Relaxed surfaces of Gd3MgRu2 (P4/mmm)

Miller indices refer to the conventional cell with roughly a = 3.5 Å, c = 11.6 Å. A slab's termination, or an adsorbate's site, needn't be the most stable one. Unless it was free, the lattice is the bulk crystal's, which may come from another functional.

A (001) slab (Gd3MgRu2, net moment 21.5 μB), relaxed in RPBE with the first 4 atoms held:
6
Lattice="3.4849 0 0 0 3.4849 0 0 0 24.7449" pbc="T T F"
Gd 0 0 6.473
Ru 1.742 1.742 8.007
Gd 0 0 9.873
Ru 1.742 1.742 11.689
Gd 0 0 13.298
Mg 1.742 1.742 15.763

A (001) slab with N added as an adsorbate (Gd6Mg2NRu4, net moment 42.7 μB), relaxed in RPBE with the first 8 atoms held:
13
Lattice="3.4849 3.4849 0 -3.4849 3.4849 0 0 0 24.7449" pbc="T T F"
Mg -1.742 1.742 6.486
Mg 1.742 1.742 6.486
Gd 0 0 8.959
Gd 0 3.485 8.959
Ru -1.742 1.742 10.556
Ru 1.742 1.742 10.556
Gd 0 0 12.372
Gd 0 3.485 12.372
Ru 1.742 1.742 13.981
Ru -1.742 1.742 14.139
Gd 0 0 15.823
Gd 0 3.485 15.823
N 1.742 1.742 16.181
